Relaxed structures from a DFT study of N on O's site in amorphous Ga2O3

They can include metastable forms and reference structures, such as a clean host or a free molecule. Learned potentials proposed many of the starting structures, and made any amorphous part.

A periodic cell (Ga72NO107, charge +1), relaxed in r2SCAN:
180
Lattice="12.9577 0 0 0 12.9577 0 0 0 12.9577" pbc="T T T"
O 3.434 0.517 0.1
Ga 9.132 2.13 0.075
O 11.765 12.393 0.138
O 1.423 5.37 0.259
O 8.011 7.21 0.268
O 10.372 9.089 0.33
Ga 8.082 11.922 0.379
O 2.044 2.984 0.711
O 0.054 7.848 0.695
O 2.852 8.16 0.679
O 4.961 10.964 0.694
Ga 0.581 12.012 0.674
O 9.202 0.51 0.814
Ga 3.669 2.192 0.785
O 10.602 3.065 0.779
O 8.078 3.477 0.811
O 11.356 5.635 0.889
O 5.747 8.312 0.948
Ga 9.615 4.727 0.957
Ga 6.294 3.828 1.089
Ga 1.359 8.776 1.55
O 6.221 5.601 1.656
O 1.11 10.529 1.657
Ga 10.691 12.529 1.702
O 9.253 11.2 1.811
Ga 1.344 4.375 1.905
Ga 4.249 8.321 1.924
O 6.965 12.304 1.905
Ga 12.233 6.747 2.011
Ga 8.026 7.119 2.101
Ga 10.389 9.614 2.192
O 0.696 12.894 2.276
Ga 11.301 2.839 2.45
O 9.097 5.638 2.443
O 11.624 11.038 2.528
Ga 5.511 11.166 2.498
O 4.298 2.497 2.557
N 5.781 2.674 2.552
O 0.201 2.971 2.591
Ga 6.333 0.932 2.74
O 11.072 1.023 2.849
O 8.957 8.589 2.821
O 0.657 5.949 2.87
O 11.635 8.216 2.95
O 2.711 4.631 3.134
O 4.073 6.939 3.103
O 4.373 9.783 3.064
O 4.797 12.802 3.116
O 1.863 8.397 3.342
Ga 0.381 11.264 3.324
Ga 0.605 1.374 3.373
Ga 5.664 6.052 3.363
Ga 8.366 11.959 3.398
Ga 2.292 6.469 3.749
O 7.133 7.077 3.735
O 7.869 0.842 3.757
O 10.831 3.904 3.761
Ga 3.253 3.156 4.02
O 2.349 1.488 4.062
O 6.965 10.925 4.053
O 2.197 11.434 4.075
Ga 9.444 4.918 4.186
Ga 2.879 9.713 4.171
Ga 3.319 12.875 4.186
O 9.83 11.967 4.471
O 8.011 3.84 4.611
Ga 8.761 7.976 4.616
Ga 10.84 0.461 4.667
Ga 11.856 8.66 4.704
O 12.737 0.465 4.814
O 5.272 4.943 4.766
O 0.031 10.14 4.822
Ga 8.278 2.053 5.053
O 9.731 6.459 5.149
O 10.157 9.245 5.131
O 2.578 6.551 5.563
O 9.931 1.665 5.745
O 3.146 3.633 5.739
Ga 6.557 4.103 5.796
Ga 7.332 10.63 5.821
O 4.241 12.686 5.82
O 6.544 2.222 5.878
O 7.693 8.681 5.912
O 3.495 9.589 5.878
Ga 3.983 5.447 6.097
O 12.012 7.646 6.199
O 12.812 2.821 6.305
Ga 0.439 1.025 6.533
Ga 5.59 0.838 6.599
O 10.241 4.322 6.604
Ga 11.014 6.034 6.628
Ga 0.479 10.483 6.615
O 4.801 7.146 6.738
Ga 4.384 11.001 6.65
O 6.872 12.548 6.713
Ga 10.192 9.84 6.845
Ga 6.249 8.223 6.92
O 5.91 10.084 6.89
O 8.789 11.003 6.914
O 1.211 12.122 6.894
Ga 3.15 8.103 7.114
O 1.35 8.936 7.083
Ga 10.991 2.622 7.158
O 7.318 4.928 7.224
O 12.796 5.569 7.199
O 11.707 10.81 7.346
O 2.105 1.495 7.361
O 4.823 4.296 7.39
O 11.825 0.793 7.526
Ga 3.378 2.938 7.475
Ga 0.47 7.295 7.463
Ga 0.493 3.945 7.649
O 4.659 1.566 8.011
Ga 9.024 4.666 8.09
Ga 8.015 12.227 8.098
Ga 2.437 12.811 8.121
O 2.22 6.867 8.224
O 3.814 11.584 8.296
O 9.463 2.794 8.414
O 2.201 4.118 8.368
O 10.191 6.186 8.387
O 9.849 8.898 8.369
Ga 11.304 12.288 8.424
O 6.904 7.987 8.658
O 12.201 3.198 8.812
Ga 6.101 4.69 8.75
O 4.174 8.772 8.812
O 9.575 12.903 8.895
O 12.576 7.913 9.038
Ga 8.248 9.126 9.281
O 7.553 10.856 9.408
O 7.13 0.599 9.489
Ga 2.796 5.628 9.495
Ga 10.723 7.585 9.5
O 7.841 4.878 9.572
O 4.803 5.903 9.62
Ga 5.461 1.512 9.732
Ga 5.377 7.674 9.71
Ga 3.711 10.323 9.681
O 1.648 12.723 9.741
Ga 9.333 1.643 9.787
O 1.892 9.976 9.806
O 5.553 3.333 10.028
O 11.933 11.788 10.115
Ga 0.985 8.37 10.2
Ga 12.468 2.519 10.457
Ga 0.72 11.223 10.574
O 4.233 0.539 10.699
O 9.175 8.374 10.687
Ga 7.541 12.144 10.719
O 10.993 1.41 10.824
O 2.054 7.007 10.848
O 2.934 4.402 10.953
O 1.2 2.081 11.185
O 11.481 7.079 11.247
O 4.701 10.72 11.167
Ga 2.372 0.625 11.281
O 8.525 2.445 11.286
Ga 8.104 4.326 11.265
O 5.946 8.1 11.383
O 0.041 9.527 11.405
O 12.651 4.108 11.475
Ga 4.788 4.439 11.475
Ga 10.925 12.592 11.463
O 9.182 12.048 11.598
Ga 1.519 3.808 12.036
O 6.584 5.024 12.025
O 9.653 4.979 12.023
Ga 11.479 5.398 11.992
O 1.442 12.072 12.075
O 6.63 12.693 12.194
Ga 4.774 12.34 12.288
Ga 11.855 8.516 12.376
Ga 8.727 8.714 12.425
O 4.356 6.023 12.529
Ga 5.72 9.65 12.497
Ga 2.639 6.609 12.571
O 7.561 10.156 12.597
Ga 6.11 6.722 12.835
O 4.956 3.163 12.875

A periodic cell (Ga72NO107, charge +1), relaxed in HSE06:
180
Lattice="12.9577 0 0 0 12.9577 0 0 0 12.9577" pbc="T T T"
O 3.445 0.523 0.085
Ga 9.126 2.131 0.082
O 11.756 12.39 0.146
O 1.44 5.371 0.257
O 8.006 7.226 0.276
O 10.371 9.084 0.328
Ga 8.079 11.924 0.382
O 2.053 2.99 0.702
O 0.047 7.851 0.702
O 2.849 8.153 0.676
O 4.964 10.963 0.687
Ga 0.565 12.004 0.681
O 9.198 0.512 0.817
Ga 3.673 2.195 0.773
O 10.584 3.067 0.798
O 8.066 3.482 0.786
O 11.348 5.645 0.891
O 5.734 8.309 0.935
Ga 9.611 4.726 0.958
Ga 6.289 3.821 1.103
Ga 1.363 8.766 1.548
O 1.096 10.515 1.65
O 6.208 5.591 1.652
Ga 10.686 12.53 1.709
O 9.253 11.205 1.813
Ga 1.352 4.37 1.897
Ga 4.246 8.313 1.916
O 6.961 12.298 1.906
Ga 12.238 6.743 2.014
Ga 8.043 7.135 2.102
Ga 10.394 9.613 2.186
O 0.684 12.873 2.287
O 9.077 5.632 2.437
O 4.303 2.49 2.542
N 5.761 2.647 2.534
Ga 11.312 2.841 2.453
O 11.62 11.031 2.525
Ga 5.506 11.163 2.488
O 0.21 2.956 2.578
Ga 6.328 0.916 2.75
O 11.074 1.027 2.848
O 8.976 8.59 2.834
O 0.669 5.946 2.857
O 11.637 8.208 2.956
O 2.706 4.614 3.136
O 4.073 6.929 3.089
O 4.379 9.774 3.056
O 4.796 12.789 3.123
O 1.878 8.393 3.334
Ga 0.382 11.236 3.316
Ga 0.606 1.361 3.369
Ga 5.673 6.063 3.354
Ga 8.366 11.957 3.397
O 10.85 3.944 3.733
Ga 2.299 6.455 3.745
O 7.131 7.099 3.714
O 7.867 0.839 3.753
O 2.352 1.47 4.045
Ga 3.248 3.135 4.004
O 6.968 10.936 4.058
O 2.201 11.417 4.067
Ga 9.448 4.923 4.178
Ga 2.893 9.702 4.168
Ga 3.317 12.859 4.189
O 9.835 11.979 4.461
O 8.029 3.832 4.609
Ga 8.757 7.979 4.627
Ga 10.843 0.468 4.665
Ga 11.851 8.653 4.707
O 12.733 0.497 4.823
O 5.311 4.976 4.778
O 0.021 10.137 4.825
Ga 8.277 2.045 5.046
O 9.716 6.455 5.152
O 10.162 9.228 5.16
O 2.594 6.528 5.551
O 9.933 1.674 5.731
O 3.206 3.606 5.719
Ga 6.577 4.099 5.787
Ga 7.323 10.645 5.825
O 4.244 12.683 5.818
O 6.545 2.221 5.862
O 7.674 8.695 5.901
O 3.485 9.592 5.882
Ga 4.006 5.449 6.093
O 12.041 7.602 6.166
O 12.808 2.831 6.331
Ga 0.43 1.035 6.542
Ga 5.59 0.841 6.594
O 10.246 4.325 6.612
Ga 11.016 6.03 6.634
Ga 0.467 10.481 6.617
O 4.798 7.166 6.735
Ga 4.369 11.004 6.655
O 6.873 12.559 6.718
Ga 6.241 8.245 6.923
Ga 10.179 9.857 6.857
O 5.899 10.101 6.884
O 8.779 11.016 6.917
O 1.193 12.121 6.898
Ga 3.15 8.105 7.121
O 1.342 8.938 7.089
Ga 10.994 2.626 7.155
O 7.319 4.893 7.235
O 12.784 5.57 7.248
O 2.102 1.488 7.361
O 4.811 4.313 7.401
O 11.699 10.815 7.355
O 11.816 0.793 7.527
Ga 3.378 2.939 7.464
Ga 0.469 7.293 7.469
Ga 0.487 3.948 7.677
O 4.664 1.581 7.998
Ga 9.026 4.663 8.094
Ga 8.007 12.237 8.108
Ga 2.411 12.805 8.127
O 2.222 6.864 8.216
O 3.787 11.578 8.294
O 9.486 2.798 8.42
O 2.205 4.116 8.36
O 10.18 6.194 8.382
O 9.845 8.902 8.372
Ga 11.3 12.294 8.432
O 6.898 8.01 8.657
O 12.215 3.183 8.834
Ga 6.099 4.68 8.754
O 4.17 8.775 8.818
O 9.571 12.914 8.906
O 12.573 7.917 9.04
Ga 8.249 9.132 9.286
O 7.571 10.864 9.417
O 7.102 0.584 9.486
Ga 2.809 5.629 9.482
Ga 10.72 7.587 9.496
O 7.844 4.859 9.573
O 4.807 5.911 9.612
Ga 5.449 1.509 9.723
Ga 5.379 7.678 9.711
Ga 3.704 10.323 9.684
Ga 9.381 1.658 9.796
O 1.89 9.976 9.831
O 1.642 12.719 9.752
O 5.547 3.329 10.028
O 11.93 11.79 10.12
Ga 0.978 8.373 10.206
Ga 12.483 2.52 10.478
Ga 0.715 11.223 10.587
O 4.226 0.539 10.693
O 9.177 8.383 10.687
Ga 7.547 12.16 10.719
O 11.016 1.403 10.835
O 2.05 7.013 10.841
O 2.937 4.416 10.947
O 1.214 2.089 11.187
O 11.476 7.074 11.244
O 4.693 10.718 11.168
Ga 2.371 0.624 11.284
O 8.55 2.445 11.283
Ga 8.104 4.324 11.27
O 5.948 8.105 11.379
O 0.027 9.522 11.405
O 12.651 4.106 11.495
Ga 4.793 4.444 11.474
Ga 10.924 12.587 11.47
O 9.18 12.061 11.604
Ga 1.528 3.817 12.032
O 6.584 5.038 12.007
O 9.653 4.976 12.03
Ga 11.474 5.397 11.997
O 1.422 12.085 12.084
O 6.629 12.684 12.194
Ga 4.775 12.335 12.279
Ga 11.851 8.505 12.377
Ga 8.726 8.718 12.422
O 4.359 6.03 12.513
Ga 5.725 9.651 12.493
Ga 2.644 6.61 12.556
O 7.564 10.157 12.602
Ga 6.111 6.722 12.831
O 4.956 3.177 12.877

A periodic cell (Ga72NO107, net moment 1 μB), relaxed in r2SCAN:
180
Lattice="12.9577 0 0 0 12.9577 0 0 0 12.9577" pbc="T T T"
O 3.497 0.445 0.026
Ga 9.104 2.073 0.135
O 8.033 7.168 0.247
O 11.709 12.393 0.228
O 1.55 5.29 0.323
O 10.387 8.994 0.32
Ga 8.061 11.897 0.375
O 2.913 8.127 0.649
O 4.939 10.909 0.602
Ga 3.957 2.085 0.684
O 2.34 2.93 0.739
O 10.577 3.078 0.726
O 0.12 7.755 0.697
Ga 0.523 11.986 0.674
O 8.05 3.435 0.825
Ga 6.256 3.792 0.857
Ga 9.586 4.721 0.927
O 11.402 5.571 0.935
O 5.804 8.273 0.927
O 9.169 0.498 0.954
Ga 1.418 8.733 1.519
O 6.184 5.464 1.644
O 1.077 10.465 1.596
O 9.203 11.1 1.717
O 6.885 12.319 1.845
O 5.325 2.438 1.947
Ga 4.306 8.306 1.903
Ga 10.606 12.488 1.895
Ga 1.617 4.272 1.954
Ga 12.348 6.657 2.047
Ga 8.012 7.107 2.087
Ga 10.343 9.59 2.149
Ga 11.423 2.986 2.332
O 0.782 12.804 2.294
O 9.078 5.62 2.412
Ga 5.438 11.243 2.385
O 0.311 3.011 2.487
O 11.619 10.945 2.528
O 11.386 1.158 2.743
O 8.954 8.543 2.811
O 0.822 5.864 2.875
O 4.106 6.89 3.048
O 11.65 8.109 2.954
O 4.395 9.786 3.013
O 4.572 12.786 3.014
Ga 5.81 1.239 3.232
O 2.943 4.45 3.232
Ga 0.548 1.353 3.277
Ga 5.665 5.942 3.346
O 1.911 8.376 3.314
Ga 0.391 11.162 3.287
Ga 8.117 12.174 3.259
O 10.817 3.871 3.733
Ga 2.378 6.452 3.748
O 7.098 7.038 3.701
O 7.535 1.007 3.843
O 9.824 12.404 3.845
O 2.291 1.489 4.027
Ga 9.432 4.914 4.149
O 6.912 11.015 4.052
O 2.146 11.331 4.091
Ga 2.935 9.668 4.166
Ga 3.184 12.828 4.235
Ga 3.317 3.063 4.379
Ga 10.897 0.72 4.544
O 7.961 3.871 4.57
Ga 8.752 7.989 4.602
Ga 11.809 8.651 4.682
O 12.732 0.511 4.83
N 4.867 1.97 4.773
O 5.278 4.91 4.814
O 12.934 10.121 4.823
Ga 8.265 2.104 5.145
O 9.734 6.468 5.109
O 10.128 9.323 5.077
O 2.643 6.656 5.546
O 9.94 1.685 5.753
Ga 7.274 10.704 5.795
O 4.107 12.589 5.826
O 2.833 3.863 5.942
Ga 6.604 4.156 5.894
O 7.691 8.725 5.879
O 3.563 9.536 5.866
Ga 3.977 5.473 6.129
O 11.952 7.699 6.224
O 12.775 2.853 6.316
Ga 5.501 1.025 6.379
O 6.914 2.369 6.407
Ga 0.412 1.046 6.544
O 10.227 4.347 6.591
Ga 11.009 6.058 6.608
Ga 0.451 10.506 6.594
Ga 4.406 10.989 6.658
O 8.803 11.196 6.748
O 6.706 12.599 6.656
O 4.833 7.125 6.792
Ga 10.137 9.919 6.804
Ga 6.277 8.219 6.908
O 5.936 10.079 6.931
O 1.179 12.141 6.896
O 12.812 5.607 7.141
Ga 3.15 8.093 7.084
O 1.344 8.964 7.066
Ga 11.019 2.668 7.212
O 7.349 5.16 7.222
O 4.868 4.278 7.347
O 11.671 10.859 7.324
O 2.062 1.522 7.361
Ga 3.344 2.976 7.53
Ga 0.447 7.343 7.456
O 11.837 0.848 7.604
Ga 0.529 3.988 7.613
O 4.58 1.555 7.94
Ga 7.938 12.35 8.006
Ga 9.036 4.718 8.085
Ga 2.46 12.828 8.083
O 2.202 6.865 8.203
O 9.818 8.941 8.307
O 3.778 11.545 8.289
O 10.21 6.221 8.376
Ga 11.283 12.315 8.44
O 9.532 2.857 8.465
O 2.168 4.108 8.49
Ga 6.136 4.715 8.702
O 6.917 8.001 8.657
O 12.251 3.28 8.835
O 4.147 8.739 8.809
O 9.546 12.944 8.861
O 12.562 7.947 9.043
Ga 8.249 9.159 9.261
O 7.615 10.902 9.329
O 7.111 0.599 9.428
Ga 2.739 5.65 9.511
Ga 10.716 7.616 9.497
Ga 5.449 1.506 9.616
O 7.866 4.862 9.563
O 4.813 5.884 9.616
Ga 5.379 7.667 9.679
Ga 3.686 10.299 9.656
O 1.667 12.715 9.722
Ga 9.427 1.658 9.802
O 1.87 9.964 9.822
O 5.576 3.334 9.902
O 11.911 11.774 10.129
Ga 0.963 8.373 10.232
Ga 12.546 2.549 10.455
O 4.254 0.522 10.619
O 9.213 8.375 10.643
Ga 0.711 11.236 10.561
Ga 7.602 12.177 10.657
O 11.083 1.408 10.805
O 2.032 6.999 10.861
O 2.943 4.443 10.964
O 4.737 10.675 11.094
O 1.259 2.07 11.215
Ga 8.16 4.288 11.238
O 11.518 7.035 11.25
Ga 2.409 0.595 11.268
O 8.579 2.413 11.306
Ga 4.819 4.475 11.319
O 5.973 8.065 11.351
O 0.034 9.514 11.443
O 12.728 4.084 11.547
Ga 10.968 12.61 11.523
O 9.197 12.156 11.609
O 6.642 5.005 11.997
O 9.678 5.001 12.012
Ga 11.528 5.362 12.026
Ga 1.627 3.744 12.099
O 1.384 12.096 12.07
O 6.655 12.652 12.133
Ga 4.815 12.291 12.185
Ga 11.895 8.447 12.408
Ga 8.752 8.677 12.396
Ga 5.754 9.617 12.447
O 4.412 6.006 12.48
O 7.588 10.121 12.496
O 5.04 3.102 12.561
Ga 2.686 6.561 12.561
Ga 6.144 6.702 12.796

A periodic cell (Ga72NO107, net moment 1 μB), relaxed in HSE06:
180
Lattice="12.9577 0 0 0 12.9577 0 0 0 12.9577" pbc="T T T"
O 3.509 0.45 0.008
Ga 9.104 2.076 0.143
O 11.702 12.389 0.236
O 1.57 5.288 0.324
O 8.025 7.186 0.254
O 10.385 8.99 0.319
Ga 8.061 11.894 0.371
O 2.906 8.119 0.649
O 4.939 10.909 0.587
Ga 3.961 2.087 0.672
O 2.349 2.932 0.732
O 0.111 7.755 0.709
Ga 0.51 11.98 0.684
O 10.566 3.079 0.753
O 8.044 3.439 0.808
Ga 6.253 3.795 0.855
Ga 9.588 4.719 0.933
O 11.399 5.579 0.938
O 5.786 8.273 0.909
O 9.168 0.498 0.951
Ga 1.417 8.726 1.519
O 6.169 5.459 1.64
O 1.06 10.454 1.595
O 9.204 11.102 1.713
O 6.885 12.304 1.84
O 5.332 2.422 1.928
Ga 4.301 8.299 1.896
Ga 10.6 12.49 1.899
Ga 1.626 4.267 1.951
Ga 12.35 6.65 2.058
Ga 8.026 7.122 2.088
Ga 10.344 9.593 2.144
Ga 11.438 2.993 2.344
O 0.763 12.79 2.305
O 9.062 5.619 2.406
Ga 5.43 11.241 2.365
O 0.325 2.998 2.48
O 11.612 10.943 2.534
O 11.382 1.168 2.75
O 8.971 8.544 2.824
O 0.835 5.861 2.868
O 4.108 6.886 3.042
O 11.655 8.1 2.964
O 4.399 9.782 3
O 4.574 12.777 3.008
Ga 5.811 1.227 3.215
O 2.944 4.439 3.232
Ga 0.553 1.345 3.28
Ga 5.672 5.95 3.34
O 1.924 8.374 3.306
Ga 0.388 11.144 3.286
Ga 8.115 12.172 3.251
O 10.86 3.949 3.706
Ga 2.386 6.445 3.745
O 7.096 7.055 3.683
O 7.534 1.009 3.825
O 9.822 12.414 3.833
O 2.299 1.476 4.017
Ga 9.442 4.929 4.142
O 6.921 11.027 4.058
O 2.15 11.323 4.08
Ga 2.945 9.665 4.155
Ga 3.189 12.818 4.227
Ga 3.315 3.051 4.372
Ga 10.9 0.717 4.542
O 7.987 3.874 4.571
Ga 8.747 7.996 4.614
Ga 11.807 8.644 4.689
O 12.731 0.538 4.837
N 4.869 1.96 4.753
O 5.305 4.924 4.815
O 12.928 10.118 4.828
Ga 8.263 2.102 5.128
O 9.718 6.471 5.12
O 10.133 9.309 5.105
O 2.658 6.641 5.54
O 9.942 1.702 5.726
Ga 7.266 10.724 5.799
O 4.116 12.583 5.812
O 2.859 3.851 5.933
Ga 6.625 4.16 5.887
O 7.671 8.741 5.87
O 3.547 9.534 5.862
Ga 3.996 5.468 6.122
O 11.973 7.665 6.206
O 12.775 2.86 6.346
Ga 5.506 1.025 6.37
O 6.912 2.371 6.377
Ga 0.405 1.054 6.556
O 10.234 4.351 6.605
Ga 11.011 6.055 6.619
Ga 0.438 10.501 6.598
Ga 4.381 10.987 6.655
O 6.72 12.612 6.653
O 4.834 7.138 6.783
Ga 10.127 9.928 6.817
O 8.796 11.199 6.759
Ga 6.265 8.245 6.908
O 5.92 10.099 6.919
O 1.159 12.138 6.902
Ga 3.145 8.082 7.073
O 1.334 8.964 7.074
Ga 11.017 2.669 7.206
O 7.355 5.136 7.234
O 12.803 5.605 7.186
O 4.869 4.287 7.349
O 11.662 10.861 7.336
O 2.059 1.512 7.371
Ga 3.344 2.976 7.524
Ga 0.443 7.341 7.467
O 11.821 0.843 7.596
Ga 0.519 3.99 7.649
O 4.589 1.569 7.923
Ga 7.933 12.356 8.015
Ga 9.04 4.715 8.092
Ga 2.427 12.816 8.095
O 2.203 6.865 8.198
O 9.815 8.94 8.311
O 3.746 11.536 8.281
O 10.202 6.225 8.379
Ga 11.278 12.318 8.45
O 9.549 2.856 8.468
O 2.176 4.111 8.482
Ga 6.136 4.704 8.703
O 6.91 8.023 8.651
O 4.145 8.738 8.809
O 12.261 3.261 8.861
O 9.542 12.953 8.877
O 12.558 7.946 9.052
Ga 8.25 9.162 9.263
O 7.63 10.907 9.335
O 7.088 0.586 9.425
Ga 2.748 5.653 9.503
Ga 10.713 7.615 9.498
Ga 5.438 1.503 9.604
O 7.868 4.838 9.567
O 4.819 5.888 9.609
Ga 5.38 7.669 9.674
Ga 3.679 10.293 9.652
O 1.657 12.707 9.739
Ga 9.464 1.67 9.811
O 5.567 3.33 9.9
O 1.868 9.962 9.852
O 11.91 11.777 10.137
Ga 0.957 8.373 10.239
Ga 12.556 2.547 10.481
O 4.245 0.523 10.609
O 9.214 8.381 10.643
Ga 0.706 11.232 10.58
Ga 7.609 12.188 10.655
O 11.098 1.401 10.821
O 2.029 7.001 10.857
O 2.942 4.454 10.96
O 4.731 10.672 11.086
O 1.271 2.075 11.22
Ga 8.162 4.286 11.248
Ga 2.406 0.593 11.274
O 8.601 2.414 11.307
Ga 4.82 4.48 11.314
O 11.513 7.029 11.254
O 5.975 8.067 11.343
O 0.021 9.506 11.446
Ga 10.966 12.603 11.531
O 12.728 4.08 11.57
O 9.196 12.159 11.613
O 6.643 5.01 11.992
O 9.68 4.994 12.023
Ga 11.526 5.36 12.035
Ga 1.637 3.75 12.1
O 1.367 12.105 12.083
O 6.654 12.641 12.127
Ga 4.817 12.287 12.168
Ga 11.892 8.434 12.414
Ga 8.752 8.681 12.392
Ga 5.756 9.618 12.436
O 4.416 6.014 12.46
Ga 2.691 6.56 12.549
O 7.588 10.119 12.497
O 5.036 3.119 12.562
Ga 6.144 6.705 12.789

A periodic cell (Ga72NO107, charge -1), relaxed in r2SCAN:
180
Lattice="12.9577 0 0 0 12.9577 0 0 0 12.9577" pbc="T T T"
Ga 9.069 2.048 0.049
O 3.498 0.446 0.064
O 11.749 12.343 0.175
O 1.567 5.306 0.319
O 8.056 7.118 0.281
O 10.423 8.942 0.293
Ga 8.102 11.848 0.385
O 10.557 3.082 0.602
O 4.962 10.932 0.637
Ga 0.574 12.021 0.624
Ga 3.946 2.079 0.736
O 0.15 7.762 0.657
O 2.922 8.16 0.654
O 9.209 0.474 0.844
O 2.326 2.936 0.765
O 8.026 3.381 0.818
Ga 6.241 3.775 0.905
Ga 9.522 4.667 0.914
O 5.793 8.287 0.917
O 11.4 5.534 0.979
Ga 1.424 8.751 1.533
O 1.06 10.478 1.546
O 6.219 5.462 1.674
O 9.282 11.069 1.681
Ga 4.312 8.389 1.917
O 6.961 12.289 1.859
Ga 10.636 12.495 1.865
O 5.311 2.443 2.005
Ga 1.655 4.33 1.965
Ga 12.37 6.689 2.011
Ga 8.122 6.961 2.11
Ga 10.395 9.585 2.114
Ga 11.465 2.96 2.151
O 0.913 12.826 2.243
Ga 5.465 11.319 2.409
O 11.585 1.139 2.482
O 0.299 3.138 2.517
O 9.133 5.423 2.514
O 11.633 10.974 2.566
O 9.076 8.428 2.775
O 0.85 5.939 2.865
O 11.739 8.166 2.928
O 4.132 6.954 3.036
O 4.441 9.849 3.052
Ga 0.591 1.396 3.194
Ga 0.424 11.193 3.245
O 4.658 12.84 3.172
O 2.961 4.509 3.255
O 1.969 8.457 3.322
Ga 8.109 12.27 3.324
Ga 5.676 5.994 3.369
Ga 5.727 1.431 3.485
O 10.536 3.227 3.716
O 7.17 7.023 3.684
O 9.826 12.745 3.668
Ga 2.408 6.52 3.752
O 2.33 1.563 3.967
O 7.038 10.938 4.044
O 7.405 0.928 4.078
O 2.159 11.373 4.068
Ga 2.994 9.733 4.241
Ga 10.848 1.206 4.32
Ga 9.433 4.622 4.326
Ga 3.166 12.888 4.272
Ga 3.345 3.127 4.445
Ga 8.846 7.852 4.554
O 7.869 3.694 4.673
Ga 11.837 8.701 4.666
O 12.659 0.74 4.753
O 12.95 10.166 4.807
O 5.249 5.111 4.883
N 5.009 2.344 4.984
O 9.862 6.338 4.993
O 10.114 9.303 5.072
Ga 8.212 1.983 5.389
O 2.61 6.767 5.549
Ga 7.389 10.369 5.694
Ga 6.294 3.837 5.843
O 9.923 1.591 5.881
O 7.791 8.486 5.907
O 3.624 9.695 5.945
O 3.944 12.701 5.938
O 2.717 3.968 5.956
Ga 3.906 5.543 6.152
O 11.952 7.728 6.199
O 12.69 2.916 6.347
Ga 5.402 1.094 6.446
Ga 0.353 1.094 6.497
O 10.176 4.326 6.482
Ga 11.014 6.053 6.575
Ga 0.46 10.561 6.568
O 6.979 2.188 6.747
Ga 4.699 11.155 6.714
O 8.732 11.161 6.703
Ga 10.142 9.922 6.805
O 1.148 12.208 6.847
O 6.337 12.451 6.84
O 4.779 7.13 6.872
Ga 6.32 8.06 6.924
O 6.033 9.913 6.859
O 7.229 4.971 7.13
O 12.796 5.635 7.114
Ga 3.176 8.229 7.132
O 1.341 9.017 7.055
Ga 10.978 2.642 7.237
O 1.995 1.584 7.302
O 11.655 10.885 7.293
O 4.764 4.256 7.362
Ga 0.466 7.37 7.407
Ga 3.242 3.023 7.528
Ga 0.469 4.017 7.646
O 11.872 0.897 7.688
O 4.436 1.559 8.029
Ga 8.931 4.698 7.98
Ga 7.806 12.264 7.977
Ga 2.541 12.876 7.951
O 2.201 6.933 8.215
O 10.155 6.207 8.295
O 9.815 8.948 8.312
O 3.841 11.565 8.296
Ga 11.248 12.339 8.403
O 9.514 2.894 8.465
O 2.096 4.152 8.532
Ga 6.1 4.679 8.661
O 6.937 7.916 8.68
O 9.477 12.92 8.772
O 12.197 3.347 8.885
O 4.174 8.766 8.859
O 12.556 7.923 9.011
Ga 8.24 9.114 9.275
O 7.567 10.848 9.332
O 7.099 0.569 9.442
O 7.838 4.933 9.515
Ga 2.729 5.678 9.522
Ga 10.715 7.571 9.461
Ga 5.444 1.508 9.62
O 4.792 5.872 9.621
O 1.747 12.733 9.634
Ga 9.352 1.626 9.74
Ga 5.379 7.647 9.701
Ga 3.707 10.346 9.663
O 1.887 9.978 9.78
O 5.607 3.33 9.924
O 11.928 11.796 10.077
Ga 0.981 8.382 10.175
Ga 12.513 2.542 10.466
Ga 0.739 11.281 10.471
O 9.214 8.32 10.642
O 4.292 0.535 10.68
Ga 7.605 12.139 10.658
O 11.03 1.394 10.772
O 2.039 7.015 10.863
O 2.947 4.439 10.972
O 4.737 10.684 11.132
Ga 2.432 0.602 11.213
O 1.249 2.062 11.21
O 8.538 2.438 11.242
Ga 8.137 4.322 11.175
O 11.527 6.991 11.229
Ga 4.822 4.476 11.335
O 6 8.059 11.359
O 0.034 9.515 11.372
Ga 10.974 12.59 11.494
O 12.711 4.051 11.604
O 9.222 12.075 11.551
O 6.639 5.011 11.999
O 9.64 5.022 12.015
O 1.418 12.103 12.002
Ga 1.631 3.739 12.107
Ga 11.504 5.337 12.051
O 6.687 12.616 12.15
Ga 4.832 12.309 12.224
Ga 11.927 8.438 12.348
Ga 8.77 8.63 12.406
O 4.413 6.013 12.495
Ga 5.766 9.624 12.46
O 7.612 10.08 12.502
O 5.021 3.115 12.607
Ga 2.694 6.592 12.57
Ga 6.145 6.702 12.825
